Relaxed structures: amorphous Hf60Si40 oxynitride with 50% N

A learned potential made each cell by melting and quenching, and DFT then relaxed it at 0 K.

A cell of the glass, with its volume free (Hf24N32O32Si16), relaxed in r2SCAN+rVV10:
104
Lattice="10.956 0 0 0 10.956 0 0 0 10.956" pbc="T T T"
O 1.575 2.19 0.065
N 7.605 10.611 0.091
N 2.225 4.976 0.417
Si 0.332 1.207 0.629
Si 3.705 5.976 0.58
N 5.942 2.134 0.696
Si 4.989 3.585 0.675
N 7.582 8.179 0.823
O 2.569 9.172 0.833
O 9.314 4.463 0.859
N 5.237 5.2 1.012
Hf 9.129 6.679 0.994
Si 2.126 3.385 1.065
Hf 0.475 9.032 1.313
N 0.127 7.029 1.413
O 3.655 3.02 1.492
Si 8.161 9.691 1.455
N 3.398 6.811 2.039
N 9.696 9.876 2.048
N 0.305 1.047 2.3
N 1.076 3.628 2.342
O 7.922 5.798 2.45
O 8.216 1.963 2.55
Hf 5.973 6.681 2.466
Hf 6.367 1.268 2.558
Hf 1.232 5.696 2.609
Hf 3.365 8.667 2.633
O 5.337 8.619 2.774
O 7.35 10.443 2.776
Hf 9.007 3.848 2.871
O 1.439 9.065 3.29
Si 0.767 2.311 3.359
Hf 9.51 0.412 3.49
O 10.334 5.264 3.516
O 4.898 0.103 3.606
O 7.396 7.828 3.805
O 10.238 7.844 3.842
N 5.327 5.843 4.189
N 10.217 2.473 4.259
N 2.336 5.477 4.343
Hf 8.833 6.517 4.38
Hf 6.389 9.373 4.435
N 2.013 2.009 4.494
O 6.377 2.148 4.512
Si 0.306 8.912 4.517
N 8.059 4.479 4.673
O 3.663 7.933 4.841
Si 3.789 6.241 4.884
Hf 3.913 1.195 4.992
N 10.692 10.475 4.958
O 4.27 3.201 5.055
Hf 6.021 4.274 5.342
N 7.809 10.679 5.471
Hf 2.486 3.943 5.73
Hf 0.872 0.952 5.948
Hf 9.728 3.746 5.911
N 0.862 8.057 5.905
O 8.942 7.833 5.982
N 2.632 10.665 5.955
Hf 6.943 1.302 6.289
O 10.16 5.773 6.31
O 6.446 8.615 6.316
N 3.823 5.545 6.472
O 5.048 0.68 6.616
N 0.652 3.203 6.594
Si 10.444 7.364 6.606
Hf 2.72 8.725 6.587
N 8.463 2.605 7.012
Hf 8.383 9.375 7.176
O 3.063 2.312 7.346
N 6.188 4.145 7.432
Si 5.833 8.335 7.832
Hf 3.309 0.291 7.968
N 10.167 8.24 8.043
N 4.347 9.1 7.956
N 1.03 0.798 8.075
O 5.799 6.764 8.128
Si 7.396 3.261 8.187
Hf 4.562 5.26 8.336
Hf 1.29 2.795 8.44
O 9.232 10.838 8.396
N 2.035 9.356 8.55
O 2.491 4.545 8.712
N 6.692 1.758 8.816
N 7.12 9.004 8.766
Hf 0.243 10.08 8.987
O 0.946 6.722 9.398
O 8.337 3.616 9.516
Si 10.37 7.337 9.456
N 0.142 4.151 9.625
O 4.253 0.79 9.687
Hf 8.406 1.019 9.807
Si 1.465 5.236 9.808
O 4.759 3.451 9.936
N 9.245 6.192 9.945
Hf 3.499 8.618 9.928
Si 5.416 1.866 9.957
N 3.747 6.631 9.98
Si 9.559 4.521 10.17
O 10.362 8.632 10.477
Si 6.838 9.131 10.453
O 5.252 9.11 10.737
O 9.924 1.72 10.85
O 0.635 10.723 10.882

A cell of the glass, with its volume free (Hf24N32O32Si16), relaxed in r2SCAN+rVV10:
104
Lattice="11.0468 0 0 0 11.0468 0 0 0 11.0468" pbc="T T T"
Si 3.023 3.914 0.094
Si 8.1 10.241 0.327
Hf 8.921 2.671 0.406
N 9.935 4.586 0.633
N 0.041 7.522 0.605
N 4.621 3.741 0.713
Hf 6.292 7.458 0.739
Hf 0.713 5.246 1.042
N 2.885 0.064 1.059
N 8.669 0.563 1.228
N 8.085 6.382 1.25
Si 1.654 7.863 1.159
Hf 4.369 1.663 1.264
O 1.958 3.702 1.347
N 7.216 9.246 1.34
N 0.103 1.538 1.511
Hf 9.268 7.994 1.959
Si 10.147 0.308 2.172
N 8.121 3.096 2.189
O 1.997 6.504 2.228
N 5.032 7.733 2.212
N 1.975 8.91 2.388
O 10.211 9.756 2.437
N 5.745 0.768 2.608
Si 2.496 10.469 2.627
Hf 9.208 4.743 2.882
Hf 1.351 2.566 3.026
N 0.149 4.374 2.977
Hf 7.675 1.277 3.083
N 3.46 2.193 3.071
Hf 6.145 9.639 3.114
N 10.156 6.722 3.417
Hf 3.541 8.005 3.453
N 1.454 0.308 3.641
O 7.811 7.964 3.597
O 9.699 0.903 3.687
N 3.934 10.077 3.681
O 6.228 5.576 3.973
O 2.373 4.269 4.123
O 7.486 10.577 4.14
Hf 1.053 5.927 4.177
Hf 4.355 0.964 4.3
Hf 4.309 4.879 4.275
Si 6.776 7.013 4.465
O 9.202 3.891 4.841
O 5.614 8.128 4.802
Hf 0.094 0.292 5.039
N 3.463 6.573 5.002
N 0.611 2.359 5.094
Hf 9.576 7.704 5.132
O 0.713 7.556 5.351
O 5.996 1.339 5.697
Si 10.479 3.468 5.726
O 7.805 6.722 5.692
O 10.172 9.54 5.758
N 4.366 3.689 5.883
Hf 2.235 3.326 6.052
N 0.575 4.803 6.123
N 3.575 0.79 6.498
Hf 4.458 7.904 6.637
O 5.262 9.801 6.81
Si 5.275 0.327 6.86
O 2.665 9.044 6.896
O 0.993 10.795 6.871
Hf 5.944 3.117 7.035
N 9.945 6.858 7.042
Hf 0.531 8.645 7.088
O 10.082 2.71 7.164
Si 2.577 10.659 7.298
O 7.269 4.433 7.526
Si 0.1 5.75 7.54
N 6.225 7.401 7.721
Hf 7.938 6.316 7.783
N 1.716 2.767 7.946
N 5.778 1.179 8.225
O 1.273 6.712 8.233
Si 0.078 3.007 8.437
N 3.786 7.026 8.478
Hf 3.437 1.929 8.72
O 4.819 3.527 8.695
O 10.802 4.615 8.676
O 10.886 8.806 8.912
N 2.833 10.911 8.978
Si 5.321 7.233 9.149
Si 2.478 6.699 9.503
O 8.822 6.504 9.605
Si 6.371 0.788 9.772
O 10.745 2.144 9.781
O 7.528 10.708 9.914
N 5.906 6.095 10.225
O 5.292 8.601 10.18
Hf 5.935 4.108 10.278
O 7.948 4.229 10.41
N 2.271 5.27 10.443
O 6.958 2.126 10.485
Si 10.785 8.835 10.499
Hf 3.611 9.815 10.531
N 2.842 2.288 10.557
O 5.1 0.342 10.705
N 2.472 8.021 10.69
Hf 1.15 1.013 10.919
Si 8.741 5.584 10.931
O 0.48 10.223 10.902
O 9.232 9.102 10.978

A cell of the glass, with its volume free (Hf24N32O32Si16), relaxed in r2SCAN+rVV10:
104
Lattice="10.7228 0 0 0 10.7228 0 0 0 10.7228" pbc="T T T"
Si 0.718 2.565 0.069
N 7.568 3.083 0.128
O 5.567 5.347 0.131
O 7.243 7.309 0.058
Hf 9.25 8.15 0.179
N 1.532 5.433 0.329
N 0.136 0.969 0.394
Hf 8.782 1.012 0.41
Hf 7.566 5.059 0.489
O 9.486 5.997 0.528
Hf 5.751 2.138 0.75
N 2.917 9.692 1.052
N 8.262 9.684 1.21
Hf 0.869 9.883 1.201
Hf 6.121 8.437 1.446
N 0.94 3.123 1.716
Si 1.69 4.631 1.818
N 3.448 4.696 1.884
O 4.605 7.293 1.978
O 4.047 1.584 2.181
N 9.152 1.844 2.345
N 10.385 8.405 2.326
Si 0.091 2.035 2.677
N 6.397 2.528 2.706
O 5.499 9.962 2.7
Si 4.204 5.948 2.766
O 0.971 0.623 2.864
N 7.353 7.482 2.902
Hf 3.42 10.507 2.876
O 0.998 5.343 3.096
Hf 8.609 9.143 3.232
Si 7.81 1.885 3.39
O 5.637 5.324 3.389
O 7.553 0.194 3.718
Si 0.419 8.438 3.849
N 1.901 9.314 3.759
Hf 4.653 2.592 3.929
Si 7.038 6.17 3.926
O 8.289 5.126 4.086
N 3.324 6.417 4.239
O 0.208 2.408 4.312
Si 6.016 10.223 4.324
Si 1.796 5.496 4.492
O 3.045 4.035 4.571
O 4.357 9.539 4.709
O 0.95 7.163 4.829
N 10.09 9.43 4.809
N 2.887 1.357 4.916
Hf 0.901 0.318 4.97
N 8.204 2.399 4.968
N 5.563 0.995 5.069
Hf 9.572 3.907 5.107
Hf 2.838 8.246 5.309
N 6.4 6.517 5.486
N 6.931 9.259 5.457
O 5.392 3.614 5.628
Hf 4.54 5.416 5.743
N 0.89 4.75 5.752
Hf 2.149 3.02 6.189
N 9.156 6.966 6.245
Hf 7.347 1.164 6.279
Si 6.113 8.015 6.347
Hf 3.974 0.312 6.406
N 2.116 9.911 6.464
O 9.203 0.21 6.77
O 0.469 1.816 6.78
N 4.457 7.805 6.816
Hf 8.931 8.829 6.9
N 9.156 4.305 7.046
Hf 0.18 6.311 7.001
O 2.191 6.986 7.028
O 3.377 4.45 7.145
Hf 7.752 5.791 7.068
O 0.137 8.472 7.55
O 5.858 0.013 7.613
N 3.482 1.908 7.606
O 6.952 2.583 7.633
O 5.69 5.323 7.711
Hf 5.122 3.347 7.766
N 6.997 7.868 7.82
Si 10.234 0.96 7.876
Si 1.375 9.474 7.96
Si 3.308 7.505 8.09
O 0.67 0.061 8.57
Hf 8.63 3.342 8.894
O 10.674 6.143 8.943
N 2.682 8.862 8.919
N 9.083 1.409 8.994
O 8.621 9.255 9.124
O 7.706 5.347 9.196
O 3.781 6.405 9.212
Hf 6.69 9.872 9.173
Si 3.397 1.923 9.344
Hf 5.872 6.746 9.323
O 3.847 0.432 9.823
N 4.712 3.011 9.796
N 2.207 2.857 10.024
N 10.317 3.677 10.055
N 5.174 8.76 10.139
Si 3.607 9.564 10.224
Si 0.014 5.307 10.325
O 0.282 8.798 10.421
Hf 3.458 4.704 10.472
O 6.612 0.565 10.641

A cell of the glass, with its volume free (Hf24N32O32Si16), relaxed in r2SCAN+rVV10:
104
Lattice="11.0847 0 0 0 11.0847 0 0 0 11.0847" pbc="T T T"
N 7.117 1.062 0.122
Hf 8.747 10.801 0.114
O 3.839 0.888 0.335
Si 2.274 4.385 0.36
O 8.904 3.268 0.476
Hf 4.666 2.798 0.616
Si 4.619 6.309 0.587
Si 2.263 1.279 0.727
N 6.323 6.453 0.729
N 0.38 7.378 1.011
N 2.513 2.898 1.14
Hf 1.567 9.288 1.111
N 6.468 3.638 1.198
O 9.492 1.03 1.546
N 3.636 8.985 1.549
O 1.89 5.275 1.741
Hf 7.714 2.117 1.838
O 1.589 0.284 1.889
O 9.002 9.727 1.874
Si 0.497 6.107 2.062
O 10.501 4.826 2.246
N 4.338 6.435 2.342
Hf 6.209 5.229 2.516
Si 4.445 8.18 2.806
O 0.388 9.23 2.879
Hf 10.403 11.015 2.933
O 6.032 8.554 2.996
N 6.481 1.424 3.272
Hf 7.97 8.898 3.3
O 0.028 2.434 3.452
O 8.664 3.06 3.498
N 4.762 3.916 3.519
Hf 3.062 5.049 3.53
O 0.991 6.649 3.54
Si 10.163 3.743 3.559
N 9.479 7.489 3.639
Si 11.071 7.986 3.915
Si 5.229 2.255 4.019
O 3.597 8.417 4.173
Hf 1.847 1.65 4.304
N 8.807 10.659 4.262
N 3.853 1.41 4.43
N 6.884 5.624 4.416
O 0.523 0.087 4.568
O 1.927 3.704 4.672
O 10.015 4.719 4.901
Hf 7.782 1.699 5.015
Hf 8.578 6.332 5.158
N 3.401 5.797 5.393
N 0.594 8.378 5.42
O 7.915 8.489 5.537
N 5.997 2.631 5.598
Hf 5.354 4.671 5.635
Hf 2.543 7.781 5.684
Si 8.502 9.986 5.8
N 2.075 1.141 6.27
Hf 0.754 10.225 6.341
O 7.483 0.073 6.377
N 9.217 2.259 6.443
Hf 4.189 1.625 6.586
Hf 2.19 4.483 6.594
O 9.74 10.157 6.874
N 2.551 9.265 7.01
N 4.008 3.619 7.126
N 8.441 5.645 7.099
Hf 9.952 4.128 7.154
O 5.653 5.78 7.33
N 0.532 5.44 7.366
O 0.75 2.97 7.663
O 4.856 0.125 7.817
Hf 8.828 0.844 7.835
Si 1.524 1.578 7.807
Si 7.122 6.035 8.056
N 0.826 0.067 8.335
O 2.832 5.643 8.459
O 2.95 1.502 8.595
O 7.264 1.817 8.564
Hf 3.035 10.415 8.559
Hf 4.627 4.553 8.909
Si 1.223 5.846 8.886
O 7.552 10.398 9.01
O 9.325 3.754 9.069
N 7.098 7.429 9.059
O 0.489 7.254 9.283
N 6.76 5.009 9.444
Hf 5.839 0.616 9.605
O 9.771 0.839 9.691
Si 6.949 8.989 9.67
N 5.235 2.73 9.774
Si 0.195 0.148 9.92
Hf 7.425 3.133 10.097
N 5.428 9.626 10.179
N 1.087 4.768 10.299
N 2.571 9.602 10.35
Si 7.346 6.325 10.486
O 1.112 1.276 10.648
O 4.05 7.356 10.587
Hf 10.246 7.877 10.599
Hf 10.117 4.507 10.747
N 9.019 6.176 10.777
O 8.161 8.849 10.818
N 10.865 9.923 10.901
Si 4.046 8.982 10.963
N 3.935 4.805 11.073

A cell of the glass, with its volume free (Hf24N32O32Si16), relaxed in r2SCAN+rVV10:
104
Lattice="10.8363 0 0 0 10.8363 0 0 0 10.8363" pbc="T T T"
Hf 7.02 3.26 0.174
Si 3.687 10.353 0.205
O 7.587 1.156 0.317
N 2.658 8.932 0.353
N 9.016 3.341 0.508
Si 1.937 5.294 0.509
O 2.13 3.617 0.713
N 2.87 0.787 1.082
N 5.096 9.926 1.063
Hf 1.015 10.153 1.099
Si 5.62 8.288 1.185
Hf 9.468 1.586 1.436
N 6.348 4.723 1.524
Hf 9.105 8.218 1.453
N 5.717 2.105 1.816
O 1.949 6.139 1.916
O 4.494 7.369 1.928
O 9.746 10.359 1.875
O 0.552 1.371 1.987
N 7.006 8.102 2.171
Hf 2.169 2.494 2.409
Si 5.398 3.661 2.434
N 9.223 6.443 2.605
Hf 4.532 0.249 2.732
Hf 2.693 7.809 2.657
Hf 7.212 6.098 2.781
N 0.738 8.865 2.823
O 3.883 4.014 2.957
Si 6.803 1.833 3.237
N 8.496 1.877 3.198
O 0.846 3.762 3.16
Si 10.321 9.942 3.44
N 9.045 8.885 3.688
O 3.836 9.446 3.73
N 6.271 0.33 3.825
O 3.223 1.451 3.891
O 6.182 3.283 3.911
Hf 10.34 7.267 4.092
Hf 7.124 9.376 4.277
O 6.051 5.784 4.419
N 10.708 0.184 4.642
Si 0.766 4.107 4.709
O 2.453 7.462 4.664
Hf 4.348 4.446 4.987
Hf 9.34 1.665 5.122
O 0.52 5.725 5.101
O 5.738 8.334 5.345
N 10.226 3.466 5.487
O 8.735 6.768 5.51
N 2.202 3.689 5.575
Hf 3.725 8.636 5.646
O 10.725 8.436 5.864
Hf 3.297 1.578 6.007
O 7.971 9.674 6.047
N 4.845 2.969 6.199
N 4.084 6.161 6.215
O 2.523 10.257 6.167
N 7.64 1.75 6.337
Hf 6.082 6.542 6.349
Hf 0.521 10.248 6.487
Hf 9.296 5.102 6.563
N 7.264 4.896 6.831
Hf 2.049 5.887 6.784
N 4.937 0.579 6.926
Si 5.992 1.933 6.874
O 10.514 1.22 6.964
Hf 8.954 8.299 7.027
Hf 0.696 2.954 7.41
O 0.316 4.939 7.574
O 2.285 1.74 7.773
Si 8.216 2.096 7.896
N 4.524 8.767 8.049
O 9.294 3.338 8.051
O 2.675 4.47 8.099
O 9.521 6.543 8.121
N 1.927 7.374 8.241
N 7.148 7.531 8.166
N 10.293 9.366 8.226
Si 6.646 4.375 8.289
Si 4.704 10.531 8.329
N 6.64 2.649 8.501
O 5.194 5.133 8.509
O 8.595 0.844 8.833
Si 6.043 8.604 8.879
N 6.257 10.285 9.116
Si 3.809 4.626 9.235
Hf 0.16 7.263 9.313
N 3.585 0.187 9.487
O 0.631 2.903 9.461
Hf 3.369 7.698 9.64
N 7.5 4.946 9.658
O 4.087 3.127 9.822
Si 7.31 6.665 9.766
Si 10.09 9.888 9.804
Si 7.561 0.138 9.902
Hf 2.483 1.98 9.928
Hf 9.946 4.294 9.878
O 0.007 0.393 10.407
N 3.311 5.766 10.383
N 5.871 7.649 10.354
O 8.512 9.742 10.386
N 0.48 5.636 10.523
O 8.562 7.068 10.684
N 10.754 8.676 10.828

A cell of the glass, with its volume free (Hf24N32O32Si16), relaxed in r2SCAN+rVV10:
104
Lattice="10.8329 0 0 0 10.8329 0 0 0 10.8329" pbc="T T T"
O 9.43 6.414 0.218
O 3.954 3.27 0.64
Hf 10.204 8.355 0.741
O 8.182 4.306 0.798
N 2.246 5.443 0.944
O 2.903 10.004 0.867
Hf 10.828 0.985 1.044
Hf 3.419 1.261 1.056
N 10.794 3.427 1.092
N 5.351 10.789 1.191
Hf 4.492 5.32 1.353
Hf 4.625 8.704 1.389
O 8.058 8.85 1.614
Hf 7.387 2.744 1.808
O 8.961 1.347 1.869
Hf 9.661 5.206 1.895
N 10.496 9.938 2.155
N 1.69 1.893 2.322
N 5.831 6.999 2.309
O 10.812 7.209 2.415
N 5.781 3.999 2.474
O 3.156 7.848 2.553
Si 7.327 7.757 2.567
Si 0.568 3.159 2.679
Si 5.284 0.322 2.854
Hf 1.803 6.31 2.929
O 8.301 6.489 2.873
Hf 8.605 10.481 2.929
O 3.408 5.059 3.143
N 4.029 1.408 3.168
O 0.517 4.761 3.178
N 6.802 0.983 3.28
N 8.426 3.913 3.333
O 4.845 9.638 3.341
Hf 6.787 5.28 3.706
Hf 4.183 3.423 3.977
O 7.506 8.679 3.988
N 10.757 2.443 4.111
Hf 0.155 8.986 4.151
Hf 1.829 1.356 4.341
Hf 3.281 8.777 4.448
Si 9.336 3.244 4.633
O 1.736 7.452 4.615
N 1.828 10.133 4.57
N 9.523 10.392 4.717
Si 6.847 1.417 4.904
O 5.893 2.699 5.19
N 5.167 4.982 5.247
O 8.34 2.007 5.275
N 2.765 2.88 5.316
Si 8.083 8.054 5.44
N 7.316 6.537 5.595
N 9.749 7.926 5.67
N 9.304 4.385 5.877
N 4.82 8.636 5.899
N 6.642 0.262 6.013
Si 5.724 3.854 6.376
Hf 8.868 0.28 6.506
Hf 5.214 6.75 6.529
Si 8.242 5.48 6.608
Si 5.914 9.736 6.629
O 7.457 8.935 6.751
O 1.219 4.81 6.968
O 10.156 1.802 7.165
O 6.916 4.571 7.207
O 3.434 6.156 7.21
Hf 2.648 3.143 7.362
O 4.881 3.124 7.55
O 1.121 7.522 7.488
N 2.515 1.055 7.607
Si 1.887 6.118 7.647
Hf 10.081 7.951 7.65
Hf 10.18 3.807 7.703
N 10.165 10.11 7.873
N 9.047 6.057 8.03
O 5.099 10.239 8.035
O 5.84 7.19 8.328
Si 3.637 0.184 8.497
N 7.735 0.398 8.735
Hf 0.677 1.004 8.657
N 0.911 3.049 8.753
N 8.616 3.466 9.045
O 2.795 9.724 9.117
O 3.309 3.888 9.194
O 1.736 5.815 9.28
Si 9.179 10.403 9.254
Si 8.237 1.919 9.625
N 4.378 1.137 9.737
Hf 5.103 3.211 9.704
Hf 8.082 5.281 9.853
Si 5.428 7.049 9.879
O 9.096 8.898 9.883
Hf 6.062 0.006 10.076
N 9.684 1.052 10.088
N 5.94 5.383 10.281
O 0.584 10.315 10.432
O 5.928 8.574 10.5
Si 1.958 9.447 10.485
O 1.756 1.591 10.631
N 6.824 2.039 10.637
Hf 1.698 3.687 10.565
Si 2.294 6.636 10.601
N 3.933 7.142 10.707
N 1.27 7.954 10.753
